Relaxed structures from a DFT study of CH2 adsorbed on Mo/Si-terminated tetragonal MoSi2(110)

They can include metastable forms and reference structures, such as a clean host or a free molecule. Learned potentials proposed many of the starting structures, and made any amorphous part.

A slab (CH2Mo28Si56), relaxed in rev-vdW-DF2 with the first 42 atoms held:
87
Lattice="12.0174 0 0 -6.0044 10.4182 0 0 0 22.5" pbc="T T F"
Si 10.746 0.245 6
Mo 8.155 0.744 6
Si 5.564 1.243 6
Si 3.021 1.733 6
Mo 0.43 2.232 6
Si 9.857 2.732 6
Si 7.314 3.222 6
Mo 4.723 3.721 6
Si 2.132 4.22 6
Si -0.411 4.71 6
Mo -3.002 5.209 6
Si 6.424 5.708 6
Si 3.881 6.198 6
Mo 1.29 6.697 6
Si -1.301 7.197 6
Si -3.844 7.686 6
Mo 5.583 8.186 6
Si 2.992 8.685 6
Si 0.449 9.175 6
Mo -2.142 9.674 6
Si -4.733 10.173 6
Mo 0 0 8.274
Si 9.426 0.499 8.274
Si 6.884 0.989 8.274
Mo 4.293 1.488 8.274
Si 1.702 1.988 8.274
Si -0.841 2.477 8.274
Mo 8.585 2.977 8.274
Si 5.994 3.476 8.274
Si 3.451 3.966 8.274
Mo 0.86 4.465 8.274
Si -1.731 4.964 8.274
Si 7.744 5.454 8.274
Mo 5.153 5.953 8.274
Si 2.562 6.452 8.274
Si 0.019 6.942 8.274
Mo -2.572 7.441 8.274
Si 6.854 7.941 8.274
Si 4.312 8.431 8.274
Mo 1.721 8.93 8.274
Si -0.871 9.429 8.274
Si -3.413 9.919 8.274
Mo 8.157 0.744 10.515
Mo 0.431 2.245 10.5
Mo 4.721 3.708 10.506
Mo 9.014 5.207 10.517
Mo 1.288 6.696 10.52
Mo -2.144 9.674 10.522
Si 10.746 0.256 10.571
Si 5.565 1.238 10.564
Si 3.017 1.732 10.559
Si 9.856 2.733 10.56
Si 7.309 3.217 10.565
Si 2.134 4.217 10.564
Si -0.414 4.712 10.565
Si 6.43 5.689 10.574
Si 3.869 6.184 10.575
Si -1.3 7.197 10.573
Si -3.839 7.679 10.556
Mo 5.581 8.176 10.589
Si 2.985 8.68 10.555
Si 0.448 9.176 10.572
Si -4.73 10.182 10.572
Mo 0.014 0.071 12.712
Mo 4.294 1.49 12.711
Mo 8.582 2.974 12.714
Mo 0.857 4.465 12.712
Mo 5.144 5.911 12.737
Mo -2.574 7.441 12.721
Mo 1.724 8.935 12.719
Si 9.408 0.516 12.833
Si 6.907 0.988 12.814
Si 1.69 2.005 12.795
Si -0.827 2.491 12.791
Si 5.968 3.485 12.809
Si 3.478 3.969 12.81
Si -1.76 4.967 12.821
Si 7.779 5.447 12.834
Si 2.527 6.455 12.837
Si 0.046 6.947 12.835
Si -0.893 9.429 12.828
Si -3.39 9.934 12.842
Si 6.916 7.969 12.863
Si 4.264 8.479 12.862
C 5.508 7.808 14.183
H 5.291 6.7 14.563
H 5.602 8.291 15.166

A slab (CH2Mo28Si56), relaxed in rev-vdW-DF2 with the first 42 atoms held:
87
Lattice="12.0174 0 0 -6.0044 10.4182 0 0 0 22.5" pbc="T T F"
Si 10.746 0.245 6
Mo 8.155 0.744 6
Si 5.564 1.243 6
Si 3.021 1.733 6
Mo 0.43 2.232 6
Si 9.857 2.732 6
Si 7.314 3.222 6
Mo 4.723 3.721 6
Si 2.132 4.22 6
Si -0.411 4.71 6
Mo -3.002 5.209 6
Si 6.424 5.708 6
Si 3.881 6.198 6
Mo 1.29 6.697 6
Si -1.301 7.197 6
Si -3.844 7.686 6
Mo 5.583 8.186 6
Si 2.992 8.685 6
Si 0.449 9.175 6
Mo -2.142 9.674 6
Si -4.733 10.173 6
Mo 0 0 8.274
Si 9.426 0.499 8.274
Si 6.884 0.989 8.274
Mo 4.293 1.488 8.274
Si 1.702 1.988 8.274
Si -0.841 2.477 8.274
Mo 8.585 2.977 8.274
Si 5.994 3.476 8.274
Si 3.451 3.966 8.274
Mo 0.86 4.465 8.274
Si -1.731 4.964 8.274
Si 7.744 5.454 8.274
Mo 5.153 5.953 8.274
Si 2.562 6.452 8.274
Si 0.019 6.942 8.274
Mo -2.572 7.441 8.274
Si 6.854 7.941 8.274
Si 4.312 8.431 8.274
Mo 1.721 8.93 8.274
Si -0.871 9.429 8.274
Si -3.413 9.919 8.274
Mo 8.155 0.746 10.517
Mo 0.432 2.245 10.505
Mo 4.721 3.708 10.5
Mo 9.012 5.21 10.515
Mo 1.292 6.697 10.521
Mo -2.14 9.675 10.519
Si 10.74 0.264 10.575
Si 5.566 1.24 10.565
Si 3.018 1.736 10.564
Si 9.86 2.736 10.565
Si 7.314 3.22 10.56
Si 2.135 4.221 10.559
Si -0.413 4.715 10.564
Si 6.423 5.697 10.571
Si 3.877 6.189 10.572
Si -1.3 7.195 10.572
Si -3.838 7.691 10.556
Mo 5.584 8.196 10.591
Si 2.987 8.692 10.557
Si 0.448 9.174 10.573
Si -4.721 10.188 10.575
Mo 0.008 0.045 12.737
Mo 4.295 1.486 12.712
Mo 8.587 2.979 12.715
Mo 0.858 4.463 12.711
Mo 5.138 5.879 12.712
Mo -2.577 7.436 12.72
Mo 1.722 8.93 12.722
Si 9.39 0.505 12.832
Si 6.911 0.986 12.821
Si 1.674 1.985 12.81
Si -0.816 2.469 12.808
Si 5.979 3.46 12.791
Si 3.462 3.946 12.795
Si -1.755 4.964 12.813
Si 7.761 5.437 12.833
Si 2.538 6.437 12.842
Si 0.04 6.943 12.827
Si -0.898 9.423 12.834
Si -3.379 9.915 12.835
Si 6.899 7.892 12.867
Si 4.25 8.4 12.868
C 5.657 8.57 14.187
H 5.874 9.678 14.566
H 5.562 8.088 15.171

A slab (CH2Mo28Si56), relaxed in rev-vdW-DF2 with the first 42 atoms held:
87
Lattice="12.0174 0 0 -6.0044 10.4182 0 0 0 22.5" pbc="T T F"
Si 10.746 0.245 6
Mo 8.155 0.744 6
Si 5.564 1.243 6
Si 3.021 1.733 6
Mo 0.43 2.232 6
Si 9.857 2.732 6
Si 7.314 3.222 6
Mo 4.723 3.721 6
Si 2.132 4.22 6
Si -0.411 4.71 6
Mo -3.002 5.209 6
Si 6.424 5.708 6
Si 3.881 6.198 6
Mo 1.29 6.697 6
Si -1.301 7.197 6
Si -3.844 7.686 6
Mo 5.583 8.186 6
Si 2.992 8.685 6
Si 0.449 9.175 6
Mo -2.142 9.674 6
Si -4.733 10.173 6
Mo 0 0 8.274
Si 9.426 0.499 8.274
Si 6.884 0.989 8.274
Mo 4.293 1.488 8.274
Si 1.702 1.988 8.274
Si -0.841 2.477 8.274
Mo 8.585 2.977 8.274
Si 5.994 3.476 8.274
Si 3.451 3.966 8.274
Mo 0.86 4.465 8.274
Si -1.731 4.964 8.274
Si 7.744 5.454 8.274
Mo 5.153 5.953 8.274
Si 2.562 6.452 8.274
Si 0.019 6.942 8.274
Mo -2.572 7.441 8.274
Si 6.854 7.941 8.274
Si 4.312 8.431 8.274
Mo 1.721 8.93 8.274
Si -0.871 9.429 8.274
Si -3.413 9.919 8.274
Mo 8.145 0.739 10.506
Mo 4.73 3.726 10.507
Mo 9.013 5.207 10.514
Mo 1.295 6.705 10.508
Mo 5.583 8.184 10.508
Mo -2.145 9.672 10.525
Si 10.742 0.241 10.559
Si 5.563 1.242 10.559
Si 3.013 1.744 10.59
Mo 0.435 2.242 10.556
Si 9.853 2.731 10.556
Si 7.309 3.218 10.562
Si 2.124 4.222 10.596
Si -0.408 4.716 10.59
Si 6.433 5.711 10.562
Si 3.881 6.2 10.56
Si -1.301 7.196 10.564
Si -3.844 7.686 10.57
Si 2.997 8.686 10.566
Si 0.445 9.173 10.566
Si -4.733 10.178 10.581
Mo 4.303 1.501 12.708
Mo 8.574 2.953 12.71
Mo 5.168 5.959 12.704
Mo -2.56 7.43 12.726
Mo 1.712 8.913 12.715
Mo 5.984 10.395 12.716
Si 9.386 0.482 12.803
Si 6.898 0.978 12.819
Si -0.889 2.436 12.776
Si 5.977 3.489 12.823
Si 3.506 3.96 12.785
Mo 0.868 4.479 12.802
Si -1.764 4.952 12.822
Si 7.782 5.431 12.831
Si 2.562 6.457 12.808
Si 0.041 6.902 12.792
Si 6.829 7.945 12.809
Si 4.328 8.404 12.815
Si -0.884 9.439 12.819
Si -3.387 9.897 12.846
Si 1.723 1.827 13.12
C 1.295 3.017 14.502
H 2.172 3.342 15.088
H 0.466 2.73 15.165

A slab (CH2Mo28Si56), relaxed in rev-vdW-DF2 with the first 42 atoms held:
87
Lattice="12.0174 0 0 -6.0044 10.4182 0 0 0 22.5" pbc="T T F"
Si 10.746 0.245 6
Mo 8.155 0.744 6
Si 5.564 1.243 6
Si 3.021 1.733 6
Mo 0.43 2.232 6
Si 9.857 2.732 6
Si 7.314 3.222 6
Mo 4.723 3.721 6
Si 2.132 4.22 6
Si -0.411 4.71 6
Mo -3.002 5.209 6
Si 6.424 5.708 6
Si 3.881 6.198 6
Mo 1.29 6.697 6
Si -1.301 7.197 6
Si -3.844 7.686 6
Mo 5.583 8.186 6
Si 2.992 8.685 6
Si 0.449 9.175 6
Mo -2.142 9.674 6
Si -4.733 10.173 6
Mo 0 0 8.274
Si 9.426 0.499 8.274
Si 6.884 0.989 8.274
Mo 4.293 1.488 8.274
Si 1.702 1.988 8.274
Si -0.841 2.477 8.274
Mo 8.585 2.977 8.274
Si 5.994 3.476 8.274
Si 3.451 3.966 8.274
Mo 0.86 4.465 8.274
Si -1.731 4.964 8.274
Si 7.744 5.454 8.274
Mo 5.153 5.953 8.274
Si 2.562 6.452 8.274
Si 0.019 6.942 8.274
Mo -2.572 7.441 8.274
Si 6.854 7.941 8.274
Si 4.312 8.431 8.274
Mo 1.721 8.93 8.274
Si -0.871 9.429 8.274
Si -3.413 9.919 8.274
Mo 0.429 2.233 10.521
Mo 4.726 3.72 10.515
Mo -3.001 5.221 10.5
Mo 1.289 6.685 10.505
Mo 5.583 8.183 10.517
Mo -2.144 9.673 10.52
Si 10.751 0.237 10.557
Mo 8.154 0.734 10.59
Si 5.558 1.239 10.555
Si 3.021 1.735 10.572
Si 9.861 2.741 10.572
Si 7.315 3.232 10.571
Si 2.134 4.215 10.563
Si -0.414 4.708 10.559
Si 6.425 5.71 10.56
Si 3.878 6.193 10.565
Si -1.298 7.194 10.564
Si -3.845 7.689 10.565
Si 2.998 8.666 10.574
Si 0.437 9.16 10.575
Si -4.731 10.174 10.573
Mo -0.001 0 12.721
Mo 4.298 1.494 12.719
Mo 8.601 3.05 12.711
Mo 0.863 4.467 12.71
Mo 5.151 5.95 12.714
Mo -2.574 7.444 12.711
Mo 1.712 8.885 12.737
Si 1.681 1.987 12.827
Si -0.817 2.493 12.842
Si 5.977 3.493 12.833
Si 3.476 3.965 12.813
Si -1.741 4.984 12.796
Si 7.759 5.47 12.791
Si 2.537 6.461 12.808
Si 0.046 6.945 12.81
Si 6.827 7.943 12.821
Si 4.347 8.425 12.833
Si -0.905 9.433 12.836
Si -3.386 9.925 12.834
Si 9.489 0.531 12.866
Si 6.839 1.039 12.866
C 8.082 0.363 14.186
H 1.861 9.673 14.564
H 8.177 0.845 15.169

A slab (CH2Mo28Si56), relaxed in rev-vdW-DF2 with the first 42 atoms held:
87
Lattice="12.0174 0 0 -6.0044 10.4182 0 0 0 22.5" pbc="T T F"
Si 10.746 0.245 6
Mo 8.155 0.744 6
Si 5.564 1.243 6
Si 3.021 1.733 6
Mo 0.43 2.232 6
Si 9.857 2.732 6
Si 7.314 3.222 6
Mo 4.723 3.721 6
Si 2.132 4.22 6
Si -0.411 4.71 6
Mo -3.002 5.209 6
Si 6.424 5.708 6
Si 3.881 6.198 6
Mo 1.29 6.697 6
Si -1.301 7.197 6
Si -3.844 7.686 6
Mo 5.583 8.186 6
Si 2.992 8.685 6
Si 0.449 9.175 6
Mo -2.142 9.674 6
Si -4.733 10.173 6
Mo 0 0 8.274
Si 9.426 0.499 8.274
Si 6.884 0.989 8.274
Mo 4.293 1.488 8.274
Si 1.702 1.988 8.274
Si -0.841 2.477 8.274
Mo 8.585 2.977 8.274
Si 5.994 3.476 8.274
Si 3.451 3.966 8.274
Mo 0.86 4.465 8.274
Si -1.731 4.964 8.274
Si 7.744 5.454 8.274
Mo 5.153 5.953 8.274
Si 2.562 6.452 8.274
Si 0.019 6.942 8.274
Mo -2.572 7.441 8.274
Si 6.854 7.941 8.274
Si 4.312 8.431 8.274
Mo 1.721 8.93 8.274
Si -0.871 9.429 8.274
Si -3.413 9.919 8.274
Mo 8.155 0.749 10.516
Mo 0.429 2.221 10.507
Mo 4.725 3.732 10.505
Mo -3.002 5.206 10.52
Mo 5.58 8.186 10.503
Si 10.745 0.242 10.557
Si 5.566 1.26 10.564
Si 3.019 1.741 10.561
Si 9.858 2.724 10.559
Si 7.314 3.227 10.558
Si 2.136 4.211 10.562
Si -0.411 4.691 10.563
Si 6.427 5.708 10.562
Si 3.879 6.203 10.576
Mo 1.282 6.7 10.552
Si -1.296 7.189 10.595
Si -3.857 7.686 10.553
Si 2.998 8.689 10.568
Si 0.449 9.175 10.592
Mo -2.133 9.669 10.554
Si -4.725 10.169 10.578
Mo 4.273 1.529 12.716
Mo 8.586 2.976 12.707
Mo 0.883 4.422 12.715
Mo 5.173 5.962 12.714
Mo -2.577 7.391 12.74
Mo 1.749 8.955 12.722
Mo 6.004 10.407 12.711
Si 9.414 0.489 12.81
Si 6.934 1.016 12.846
Si 1.677 1.95 12.815
Si -0.817 2.468 12.809
Si 5.973 3.483 12.802
Si 3.486 4.004 12.816
Si -1.754 4.925 12.837
Si 7.771 5.458 12.821
Si 6.857 7.94 12.805
Si 4.345 8.423 12.814
Si -0.838 9.664 12.827
Si 2.565 6.449 12.873
Si 0.064 6.746 12.85
Si -3.405 9.93 12.874
C -0.693 8.124 13.944
H -1.765 7.809 14.445
H -0.181 8.299 14.903
